Relaxed structures from a DFT study of these cases:
- an O vacancy with 2 N in place of 2 O beside it near the interface of amorphous Al2O3 on amorphous InGaZnO4
- an O vacancy near the interface of amorphous Al2O3 on amorphous InGaZnO4

They can include metastable forms and reference structures, such as a clean host or a free molecule. Learned potentials proposed many of the starting structures, and made any amorphous part.

A periodic cell (Al52Ga20In20N2O155Zn20, charge +4, net moment 2 μB), relaxed in HSE06:
269
Lattice="11 0 0 0 11 0 0 0 25.6374" pbc="T T T"
O 7.566 9.493 0.199
O 0.275 9.924 0.195
Ga 8.305 3.704 0.266
In 2.585 3.944 0.478
Zn 6.907 0.272 0.553
Zn 3.563 0.557 0.638
O 5.671 7.223 0.617
Ga 5.695 5.329 1.007
O 9.011 5.278 0.985
In 9.408 9.078 0.952
In 10.953 6.137 1.079
In 3.575 7.496 1.052
O 1.406 7.714 1.112
O 5.871 3.232 1.155
O 3.85 5.369 1.345
O 9.031 2.65 1.65
Zn 10.933 2.928 1.588
O 0.396 0.996 1.7
O 3.114 2.2 1.67
O 3.273 9.933 1.694
Zn 1.413 9.63 1.797
O 0.889 4.505 2.16
O 5.833 0.298 2.261
O 9.578 7.525 2.427
Ga 5.709 2.11 2.526
O 8.818 10.512 2.473
O 6.358 5.643 2.794
Zn 8.378 5.778 2.766
Ga 10.353 0.339 3.016
O 4.211 7.739 3.084
Ga 2.815 2.058 3.449
Zn 8.746 2.844 3.537
O 0.336 9.738 3.451
In 4.087 9.914 3.574
Zn 4.863 4.762 3.787
O 0.935 6.741 3.769
O 7.032 1.99 3.883
O 4.573 2.73 3.88
Ga 10.596 7.994 3.88
In 7.313 10.833 3.881
Ga 1.241 4.896 3.953
O 9.206 4.586 4.17
Zn 2.761 7.154 4.217
O 1.567 3.032 4.312
In 5.917 7.398 4.273
O 2.835 0.499 4.469
O 10.004 1.412 4.473
O 3.123 5.223 4.55
O 5.868 9.512 4.481
O 7.775 7.056 5.022
O 2.811 8.899 5.081
Zn 1.345 10.139 5.09
Ga 5.861 2.634 5.432
O 6.123 4.463 5.389
Zn 0.155 2.863 5.64
O 10.388 8.223 5.66
In 8.214 5.162 5.842
O 8.171 10.206 5.761
O 0.773 4.9 5.889
O 4.936 6.973 6.122
In 2.729 4.111 6.342
In 9.558 0.549 6.447
O 7.027 1.59 6.397
Zn 2.981 1.008 6.491
O 4.277 2.505 6.554
Zn 0.198 6.614 6.601
In 8.509 8.243 6.623
O 0.467 10.688 6.709
In 3.599 8.298 6.91
O 1.603 2.454 7.107
O 9.837 2.564 7.057
O 4.289 10.514 7.119
Zn 5.635 5.505 7.206
O 9.342 6.348 7.33
In 6.514 10.83 7.41
O 1.557 7.767 7.463
O 7.374 4.557 7.679
Ga 0.642 9.293 7.922
O 3.96 4.611 7.997
O 7.015 8.874 7.958
In 7.938 2.607 8.154
O 8.438 0.484 8.372
Ga 4.374 2.665 8.496
In 0.224 2.869 8.717
O 6.054 1.917 8.774
O 3.947 8.451 8.949
O 10.057 9.058 8.87
Ga 3.795 10.434 8.934
Zn 8.551 5.484 8.966
O 3.28 1.257 9.145
O 1.873 9.968 9.165
O 5.845 6.196 9.297
O 9.292 3.603 9.561
In 5.962 8.225 9.621
Ga 4.347 5.271 9.745
O 5.432 10.347 9.902
O 1.578 3.858 9.972
O 10.785 1.291 10.098
In 9.3 10.822 10.129
Zn 1.583 0.511 10.223
Zn 2.315 8.16 10.173
O 4.436 3.486 10.279
Ga 9.986 7.853 10.338
O 8.505 6.771 10.387
Zn 5.971 1.279 10.502
O 0.643 7.127 10.594
O 3.299 6.386 10.783
Ga 2.85 3.007 11.113
O 7.933 1.074 11.365
In 9.443 2.801 11.536
In 1.331 5.396 11.484
O 9.694 9.305 11.526
O 2.784 9.437 11.69
O 2.201 1.437 11.767
Zn 4.531 10.175 11.825
O 5.606 8.342 11.917
Zn 7.597 5.994 11.989
O 5.274 0.902 12.224
Ga 4.382 6.916 12.228
O 10.869 4.156 12.311
O 2.813 4.223 12.489
O 8.114 4.169 12.46
O 5.649 5.673 12.627
Ga 6.929 0.521 12.861
O 10.172 1.338 13.039
Ga 1.079 1.281 13.17
O 8.283 7.514 13.274
Ga 9.71 8.753 13.305
Ga 2.155 9.04 13.367
O 3.196 7.372 13.504
Zn 4.34 4.441 13.589
O 0.477 8.086 13.614
Ga 6.65 8.345 13.567
Al 0.127 4.009 14.027
N 6.905 10.132 13.983
O 1.423 10.725 14.031
O 6.837 2.595 14.248
Al 8.033 4.077 14.166
N 5.623 2.946 14.315
O 1.05 2.59 14.434
O 1.056 5.444 14.388
O 9.637 9.808 14.803
O 9.572 3.698 14.906
Al 0.652 7.03 15.021
O 3.188 9.256 15.035
In 9.867 0.85 15.054
O 7.459 5.455 15.075
O 5.738 7.589 15.155
O 4.12 5.684 15.252
Al 3.736 7.554 15.277
Al 7.183 10.133 15.743
Al 2.105 10.456 15.72
O 3.027 3.51 15.823
Al 5.821 5.791 15.775
Al 2.259 5.13 15.863
O 10.139 7.255 15.915
O 2.093 6.959 16.076
Al 1.481 2.552 16.205
Al 8.514 6.546 16.235
O 8.211 0.376 16.332
O 2.354 1.045 16.335
O 8.034 8.52 16.339
Al 9.928 9.003 16.426
O 0.626 9.671 16.422
O 10.691 1.886 16.623
O 0.696 4.257 16.57
O 5.738 9.789 16.744
Al 9.887 3.572 16.798
O 5.682 4.364 16.924
Al 6.359 8.136 17.059
Al 4.071 3.711 17.212
O 8.973 5.115 17.212
O 8.07 2.84 17.255
O 6.897 6.45 17.278
O 4.269 7.731 17.289
O 2.869 10.191 17.645
Al 7.31 4.356 17.657
O 2.865 5.103 17.77
Al 4.377 9.445 17.831
Al 7.933 1.213 17.865
O 4.31 2.233 18.069
O 1.643 2.565 18.15
Al 1.167 9.609 18.117
Al 2.735 1.1 18.176
Al 2.869 6.894 18.182
O 10.197 9.106 18.394
Al 1.184 4.311 18.504
O 6.493 0.553 18.643
O 10.325 3.483 18.605
O 1.489 7.962 18.56
Al 10.953 1.79 18.737
O 0.947 0.198 18.85
O 9.373 0.843 18.819
O 0.214 5.766 18.797
O 6.747 8.46 18.783
Al 9.541 5.066 19.211
Al 10.808 7.429 19.229
O 7.509 4.83 19.342
Al 7.312 6.8 19.256
O 9.049 6.869 19.257
Al 5.182 1.567 19.508
O 4.615 9.399 19.621
Al 9.532 10.292 19.633
O 3.453 0.86 19.847
O 3.549 6.748 19.838
Al 6.42 9.996 19.846
O 1.921 4.282 20.255
O 6.014 6.42 20.401
O 0.518 1.899 20.489
O 6.065 2.856 20.45
O 8.056 10.15 20.493
Al 1.014 0.184 20.747
Al 4.894 7.792 20.71
Al 6.184 4.655 20.83
O 2.119 9.764 20.811
O 5.652 0.408 20.905
O 9.817 4.774 20.934
Al 3.804 10.469 20.947
Al 2.994 5.513 20.975
O 0.154 7.494 20.953
O 10.505 10.31 21.049
Al 1.361 3.064 21.426
O 6.226 8.841 21.462
O 4.399 4.598 21.607
Al 1.705 8.183 21.738
Al 6.651 1.718 21.82
Al 0.111 5.811 21.805
O 3.655 8.256 21.965
O 1.883 6.31 22.09
Al 7.635 9.653 22.143
O 8.313 2.377 22.214
O 7.238 4.882 22.309
Al 8.923 4.227 22.38
O 1.031 0.422 22.543
O 2.719 2.468 22.462
O 0.499 4.022 22.601
O 3.89 10.956 22.728
Al 4.152 3.402 22.897
Al 10.642 10.22 22.859
O 7.056 0.148 23.018
O 9.094 9.085 22.985
O 5.632 2.446 23.107
O 9.838 5.952 23.082
O 0.798 8.832 23.244
Al 2.493 0.875 23.286
O 5.065 6.479 23.597
Al 4.174 7.941 23.606
Al 6.608 5.782 23.701
Al 9.305 7.465 23.74
Al 5.383 10.868 23.685
Al 8.732 1.728 23.821
O 10.021 0.542 24.157
O 9.356 3.545 24.17
O 7.612 7.179 24.197
O 5.385 9.166 24.206
Al 0.136 3.954 24.291
O 4.062 3.499 24.669
O 2.87 8.089 24.766
O 2.163 0.568 24.947
Al 5.726 2.688 24.986
Al 1.076 8.402 24.978
O 7.528 1.989 25.135
O 6.686 4.619 25.079
O 5.203 0.846 25.177
O 1.049 5.15 25.187
O 10.304 7.667 25.196
Al 6.553 8.239 25.16
O 0.598 2.604 25.332
Al 0.453 0.767 25.457

A periodic cell (Al52Ga20In20N2O155Zn20, charge +3, net moment 1 μB), relaxed in HSE06:
269
Lattice="11 0 0 0 11 0 0 0 25.6374" pbc="T T T"
O 7.605 9.488 0.202
O 0.293 9.928 0.218
Ga 8.323 3.726 0.292
In 2.615 3.949 0.493
Zn 6.945 0.258 0.606
O 5.701 7.226 0.618
Zn 3.579 0.551 0.652
Ga 5.714 5.336 1.029
O 9.037 5.303 1.009
In 9.435 9.079 0.994
In 10.989 6.147 1.12
In 3.601 7.528 1.067
O 1.425 7.726 1.117
O 5.904 3.228 1.174
O 3.868 5.393 1.327
Zn 10.954 2.915 1.613
O 3.31 9.879 1.648
O 0.408 0.986 1.723
O 3.109 2.203 1.657
O 9.047 2.673 1.666
Zn 1.438 9.641 1.831
O 0.914 4.486 2.173
O 5.84 0.279 2.292
Ga 5.752 2.098 2.546
O 9.611 7.543 2.476
O 8.816 10.556 2.459
O 6.382 5.641 2.816
Zn 8.416 5.794 2.803
Ga 10.361 0.336 3.048
O 4.258 7.751 3.093
Ga 2.829 2.038 3.448
O 0.349 9.738 3.481
In 4.152 9.923 3.541
Zn 8.755 2.852 3.558
O 0.976 6.738 3.715
Zn 4.91 4.738 3.847
O 7.062 1.976 3.901
O 4.585 2.703 3.867
Ga 10.65 7.99 3.937
Ga 1.287 4.896 3.954
In 7.356 10.841 3.966
O 9.205 4.586 4.208
Zn 2.799 7.147 4.218
O 2.849 0.428 4.319
In 5.968 7.4 4.274
O 1.618 3.033 4.355
O 10.046 1.443 4.487
O 3.15 5.225 4.539
O 5.904 9.503 4.519
O 7.838 7.065 5.011
O 2.84 8.859 5.111
Zn 1.454 10.196 5.062
O 6.113 4.364 5.412
Ga 5.78 2.54 5.465
Zn 0.119 2.908 5.632
O 8.461 10.129 5.615
O 10.515 8.168 5.736
O 0.777 4.912 5.87
In 8.148 5.162 5.851
O 5.019 6.921 6.119
In 2.728 4.073 6.325
O 6.925 1.416 6.382
In 9.613 0.54 6.479
O 4.179 2.397 6.528
In 8.571 8.265 6.632
Zn 0.19 6.557 6.677
O 0.61 10.725 6.737
Zn 2.796 0.994 6.889
In 3.773 8.334 6.875
O 9.763 2.571 7.042
O 1.477 2.512 7.157
O 4.196 10.458 7.196
Zn 5.529 5.452 7.333
O 9.312 6.34 7.373
O 1.626 7.707 7.607
O 7.331 4.534 7.666
In 6.351 10.89 7.686
O 7.026 8.903 7.928
Ga 0.687 9.297 7.92
O 3.898 4.544 7.982
In 7.892 2.594 8.105
O 8.389 0.484 8.371
Ga 4.286 2.766 8.492
In 0.121 2.96 8.75
O 5.986 2.005 8.755
O 10.039 9.049 8.753
O 3.215 1.224 9.008
Zn 8.426 5.491 8.984
O 4.066 8.369 8.951
Ga 3.748 10.296 9.047
O 5.883 6.113 9.291
O 1.876 9.874 9.271
Zn 2.224 7.539 9.536
O 9.18 3.623 9.577
In 6.131 8.151 9.628
O 5.471 10.437 9.829
O 10.734 1.263 9.983
O 1.484 3.893 9.999
Zn 1.54 0.588 10.064
In 9.252 10.84 10.119
Ga 9.923 7.845 10.22
O 4.383 3.418 10.375
Ga 4.708 5.252 10.395
O 0.481 6.933 10.423
O 8.353 6.868 10.352
Zn 5.82 1.514 10.527
O 3.252 6.403 10.734
Ga 2.717 3.062 11.169
O 7.857 1.147 11.328
O 9.69 9.294 11.421
In 9.273 2.757 11.546
In 1.028 5.322 11.614
O 2.145 1.403 11.685
O 3.194 9.216 11.8
Ga 4.176 7.512 11.933
O 5.812 8.467 11.867
Zn 4.757 10.301 11.904
O 5.445 5.786 12.103
Zn 7.534 6.055 12.055
O 5.23 1.1 12.242
O 10.904 3.629 12.295
O 7.952 4.149 12.531
O 2.667 4.282 12.52
Ga 6.905 0.774 12.913
O 10.061 1.118 13.024
Ga 0.951 1.241 13.055
O 8.283 7.6 13.246
Ga 9.774 8.793 13.208
Zn 4.004 5.229 13.416
Ga 2.21 9.082 13.351
O 3.352 7.222 13.517
O 0.561 8.171 13.459
O 0.403 5.571 13.677
Ga 6.734 8.513 13.675
O 1.529 10.736 13.946
N 6.708 10.323 13.995
Al 0.084 3.9 14.086
Al 7.894 3.942 14.242
O 6.798 2.349 14.404
O 1.067 2.468 14.374
Al 0.639 6.904 14.714
O 9.67 9.781 14.723
O 9.466 3.494 14.892
O 7.484 5.469 15.027
O 3.172 9.2 15.022
In 9.76 0.824 15.063
O 5.826 7.648 15.199
N 5.945 1.825 15.342
O 4.244 5.676 15.338
Al 3.725 7.515 15.32
O 2.06 6.735 15.694
Al 2.098 10.443 15.672
Al 6.509 10.959 15.672
O 3.174 3.443 15.823
O 10.281 7.176 15.772
Al 5.911 5.826 15.877
Al 1.544 2.528 16.111
O 0.72 4.244 16.063
Al 2.494 5.053 16.123
Al 8.647 6.509 16.135
O 8.112 0.319 16.328
O 2.423 1.024 16.284
Al 9.979 8.914 16.276
O 8.282 8.275 16.378
O 0.62 9.699 16.396
Al 4.712 2.907 16.451
O 10.732 1.846 16.614
Al 9.928 3.532 16.742
O 5.654 9.827 16.729
O 5.86 4.214 16.771
Al 6.627 8.298 16.913
O 9.008 5.094 17.156
O 8.169 2.793 17.306
O 6.833 6.461 17.317
O 4.066 7.686 17.263
O 2.877 10.173 17.64
Al 7.392 4.312 17.65
Al 4.347 9.34 17.838
Al 8.036 1.159 17.883
O 4.465 1.941 17.865
O 2.61 5.239 17.868
Al 2.779 1.077 18.131
O 1.696 2.616 18.067
Al 1.151 9.613 18.092
Al 2.85 6.903 18.353
O 10.266 9.102 18.442
O 10.438 3.519 18.53
O 6.592 0.526 18.65
O 1.48 7.967 18.553
Al 0.03 1.793 18.666
Al 1.256 4.321 18.685
O 6.791 8.527 18.694
O 1.02 0.223 18.826
O 9.466 0.823 18.822
O 0.205 5.758 18.857
Al 9.553 5.071 19.225
Al 7.298 6.824 19.151
Al 10.803 7.441 19.244
O 7.557 4.793 19.326
O 9.041 6.864 19.268
Al 5.239 1.528 19.459
O 4.638 9.37 19.625
Al 9.578 10.271 19.642
O 3.491 0.912 19.83
Al 6.465 9.977 19.82
O 3.556 6.755 19.954
O 6.037 6.421 20.337
O 0.572 1.927 20.444
O 6.078 2.838 20.428
O 1.954 4.28 20.37
O 8.095 10.146 20.495
Al 1.053 0.208 20.727
Al 6.223 4.656 20.8
Al 4.927 7.788 20.759
O 2.164 9.793 20.827
O 5.676 0.383 20.879
O 9.85 4.745 20.94
Al 3.848 10.507 20.93
O 0.198 7.494 20.968
Al 3.03 5.51 21.086
O 10.551 10.33 21.055
O 6.277 8.817 21.447
Al 1.37 3.028 21.494
O 4.454 4.593 21.642
Al 6.673 1.705 21.813
Al 0.135 5.811 21.819
Al 1.739 8.204 21.765
O 3.68 8.272 22
Al 7.668 9.647 22.14
O 8.332 2.375 22.226
O 1.896 6.317 22.164
O 7.258 4.884 22.299
Al 8.946 4.229 22.391
O 1.054 0.481 22.526
O 2.753 2.473 22.502
O 0.494 4.002 22.638
O 3.93 10.972 22.729
Al 4.2 3.387 22.919
Al 10.673 10.249 22.862
O 7.072 0.139 23.004
O 9.128 9.091 22.984
O 5.667 2.42 23.117
O 9.848 5.96 23.077
Al 2.523 0.867 23.299
O 0.835 8.875 23.26
O 5.095 6.489 23.578
Al 4.198 7.947 23.633
Al 6.633 5.78 23.702
Al 5.413 10.874 23.704
Al 8.752 1.737 23.839
Al 9.33 7.474 23.751
O 10.046 0.548 24.158
O 9.361 3.555 24.191
O 7.636 7.181 24.193
O 5.415 9.169 24.216
Al 0.144 3.948 24.329
O 4.106 3.495 24.685
O 2.887 8.088 24.773
O 2.178 0.553 24.953
Al 5.759 2.673 25.012
Al 1.095 8.416 24.996
O 6.712 4.625 25.091
O 5.232 0.838 25.201
O 7.553 1.979 25.155
O 1.062 5.143 25.213
O 10.327 7.673 25.206
Al 6.587 8.241 25.167
O 0.602 2.591 25.35
Al 0.471 0.762 25.481

A periodic cell (Al52Ga20In20N2O155Zn20, charge +2, net moment 2 μB), relaxed in HSE06:
269
Lattice="11 0 0 0 11 0 0 0 25.6374" pbc="T T T"
O 7.52 9.466 0.236
O 0.232 9.907 0.166
Ga 8.264 3.665 0.322
In 2.546 3.926 0.422
O 5.509 7.161 0.362
Zn 6.895 0.255 0.634
Zn 3.585 0.55 0.651
Ga 5.649 5.321 0.959
O 8.855 5.282 1.017
In 9.374 9.085 1.013
O 5.971 3.291 1.102
In 10.867 6.108 1.13
In 3.485 7.468 1.087
O 1.331 7.712 1.119
O 3.799 5.351 1.26
O 3.139 2.218 1.623
O 9.128 2.621 1.597
Zn 0.026 2.877 1.617
O 0.44 0.942 1.685
O 3.291 9.886 1.651
Zn 1.417 9.679 1.761
O 0.878 4.506 2.15
O 5.8 0.351 2.306
O 8.766 10.605 2.396
Ga 5.774 2.178 2.493
O 9.602 7.505 2.453
O 6.319 5.666 2.748
Zn 8.342 5.805 2.878
Ga 10.333 0.322 3
O 4.27 7.714 3.043
Ga 2.873 2.062 3.414
O 0.343 9.724 3.413
Zn 8.876 2.899 3.491
In 4.193 9.908 3.51
O 7.135 2.163 3.749
O 1.044 6.712 3.704
O 4.614 2.749 3.834
Zn 4.981 4.754 3.893
Ga 1.321 4.871 3.949
Ga 10.694 7.951 3.87
In 7.341 10.954 4.032
O 1.572 3.002 4.219
O 9.289 4.612 4.195
Zn 2.853 7.125 4.24
In 5.964 7.394 4.31
O 2.916 0.473 4.374
O 10.073 1.458 4.415
O 5.965 9.461 4.405
O 3.2 5.192 4.549
O 7.845 6.944 4.954
Zn 1.453 10.097 5
O 2.935 8.881 5.053
Ga 5.887 2.528 5.386
O 8.662 10.04 5.392
O 6.225 4.357 5.455
Zn 0.24 2.862 5.647
O 10.576 8.106 5.649
O 6.766 1.001 5.882
O 0.884 4.865 5.891
In 8.27 5.072 5.909
O 5.016 6.918 6.153
In 9.712 0.484 6.364
Zn 3.042 0.969 6.42
In 2.856 4.109 6.394
O 4.358 2.426 6.514
In 8.638 8.235 6.489
Zn 0.303 6.557 6.642
O 0.655 10.674 6.633
In 3.694 8.296 6.919
O 1.72 2.392 7.015
O 9.929 2.479 7.063
O 4.235 10.512 7.165
O 9.396 6.345 7.293
Zn 5.683 5.446 7.358
O 1.688 7.741 7.457
In 6.461 10.874 7.545
O 7.07 8.879 7.742
O 7.522 4.411 7.769
Ga 0.805 9.306 7.872
O 4.082 4.519 7.984
O 8.522 0.389 8.125
In 8.23 2.547 8.467
Ga 4.589 2.744 8.466
O 6.22 1.813 8.586
In 0.474 2.727 8.704
O 10.19 9.055 8.739
Zn 8.714 5.513 8.967
O 4.089 8.463 8.956
Ga 3.862 10.5 8.992
O 2.024 9.956 9.136
O 6.025 6.184 9.271
O 3.532 1.374 9.357
In 6.108 8.207 9.434
O 9.687 3.768 9.508
O 5.623 10.323 9.841
O 0.095 1.068 9.893
O 1.839 3.756 9.862
In 9.432 10.89 9.952
Zn 2.492 8.079 10.123
Ga 10.175 7.891 10.233
O 4.827 3.444 10.303
O 8.65 6.877 10.344
Zn 6.281 1.324 10.521
Ga 4.974 5.266 10.499
O 0.804 7.1 10.476
Zn 1.663 0.139 10.598
O 8.236 1.577 10.559
Ga 3.107 2.794 10.899
O 3.484 6.44 10.899
In 1.59 5.311 11.294
O 9.834 9.387 11.365
In 9.461 3.067 11.51
O 2.785 9.59 11.657
Zn 4.642 10.249 11.826
O 2.278 1.433 11.86
Zn 7.726 6.304 12.043
O 5.772 5.875 12.099
O 5.427 0.951 12.156
O 10.998 4.331 12.213
O 3.051 4.09 12.288
O 8.141 4.416 12.416
Ga 4.438 7.083 12.438
O 5.541 8.628 12.405
O 10.194 1.559 12.87
Ga 1.01 1.363 13.159
Ga 9.735 8.898 13.151
O 8.141 7.884 13.271
Ga 2.157 9.152 13.367
O 0.455 8.203 13.497
O 3.141 7.495 13.583
Ga 6.076 1.29 13.813
Al 0.186 4.181 13.935
Zn 3.333 3.346 13.97
Ga 6.614 8.726 13.966
O 1.302 10.787 14.004
Al 8.018 4.061 14.107
O 7.62 2.293 14.16
O 1.208 2.774 14.329
O 1.141 5.526 14.411
O 9.363 10.078 14.48
N 6.505 10.576 14.646
In 9.365 1.168 14.781
N 4.788 2.229 14.806
O 9.645 4.023 14.799
Al 0.587 7.119 14.909
O 7.321 5.49 14.985
O 3.052 9.391 15.105
O 5.608 7.699 15.27
O 3.968 5.838 15.428
Al 3.558 7.651 15.414
O 10.007 7.437 15.618
Al 1.832 10.504 15.746
Al 5.668 5.766 15.783
O 2.886 3.613 15.955
Al 8.473 6.623 16.048
Al 2.253 5.317 16.068
O 1.899 7.158 16.059
Al 9.54 9.293 16.113
Al 1.303 2.616 16.233
O 2.189 1.1 16.335
O 10.514 1.995 16.334
O 7.926 8.373 16.327
O 0.29 9.799 16.444
Al 4.417 2.945 16.512
Al 6.633 10.905 16.522
O 8.424 0.052 16.597
O 0.608 4.324 16.617
Al 9.863 3.727 16.687
O 5.7 4.142 16.673
O 8.152 2.938 16.98
Al 6.242 8.151 17.02
O 5.445 9.788 17.018
O 8.903 5.262 17.124
O 6.628 6.361 17.3
O 4.031 7.743 17.415
Al 7.276 4.409 17.472
O 2.596 10.194 17.691
Al 8.222 1.41 17.787
O 4.154 2.006 17.942
O 2.545 5.332 17.892
O 6.51 1 17.96
Al 4.066 9.384 18.006
Al 0.865 9.605 18.149
Al 2.552 1.062 18.224
O 1.458 2.568 18.209
Al 2.755 6.955 18.439
Al 1.121 4.405 18.506
O 10.148 3.49 18.571
O 1.348 7.992 18.684
O 10.132 9.123 18.66
O 6.647 8.39 18.758
O 0.783 0.246 18.943
Al 10.881 1.897 18.937
O 0.05 5.763 18.93
O 9.299 0.964 19.049
Al 7.167 6.719 19.15
O 7.428 4.713 19.227
Al 5.156 1.496 19.34
Al 9.408 5.047 19.258
Al 10.629 7.445 19.32
O 8.884 6.818 19.359
O 4.491 9.341 19.723
Al 9.426 10.322 19.734
O 3.426 0.752 19.874
Al 6.284 9.631 20.002
O 3.476 6.756 20.085
O 1.819 4.265 20.306
O 5.956 2.803 20.374
O 5.958 6.319 20.373
O 5.955 0.375 20.517
O 7.971 9.873 20.478
O 0.405 1.923 20.646
Al 6.129 4.567 20.726
Al 0.842 0.19 20.83
O 1.841 9.711 20.804
O 9.719 4.703 20.979
Al 3.535 10.244 20.963
Al 2.885 5.44 21.06
O 10.982 7.464 21.06
Al 4.855 7.48 21.184
O 10.285 10.462 21.222
Al 1.305 3.082 21.496
O 4.326 4.522 21.618
O 6.149 8.734 21.595
Al 6.655 1.648 21.678
Al -0.001 5.777 21.831
Al 1.541 8.147 21.776
O 3.486 8.48 22.026
O 1.787 6.31 22.144
O 8.255 2.37 22.208
Al 7.617 9.58 22.175
O 7.122 4.836 22.254
Al 8.808 4.222 22.411
O 2.646 2.428 22.478
O 3.914 0.005 22.631
O 1.011 0.35 22.623
O 0.471 4.059 22.652
Al 4.132 3.277 22.839
O 7.013 0.112 22.922
O 5.584 2.278 23.031
O 5.008 6.724 23.017
Al 10.562 10.211 22.969
O 9.711 5.909 23.118
O 9.03 9.067 23.094
Al 2.487 0.838 23.288
O 0.696 8.793 23.296
Al 6.445 5.836 23.555
Al 4.074 8.111 23.636
Al 5.372 10.977 23.658
Al 8.705 1.748 23.816
Al 9.213 7.425 23.787
O 7.472 7.195 24.121
O 9.975 0.561 24.197
O 9.309 3.529 24.184
O 5.316 9.263 24.239
Al 0.075 3.956 24.321
O 4.041 3.457 24.602
O 2.795 8.05 24.787
Al 5.725 2.722 24.935
O 6.485 4.659 24.911
O 2.183 0.529 24.955
Al 0.99 8.354 25.012
O 7.497 2.004 25.119
Al 6.497 8.288 25.136
O 5.214 0.877 25.195
O 0.963 5.165 25.208
O 10.199 7.63 25.247
O 0.629 2.593 25.307
Al 0.458 0.753 25.451
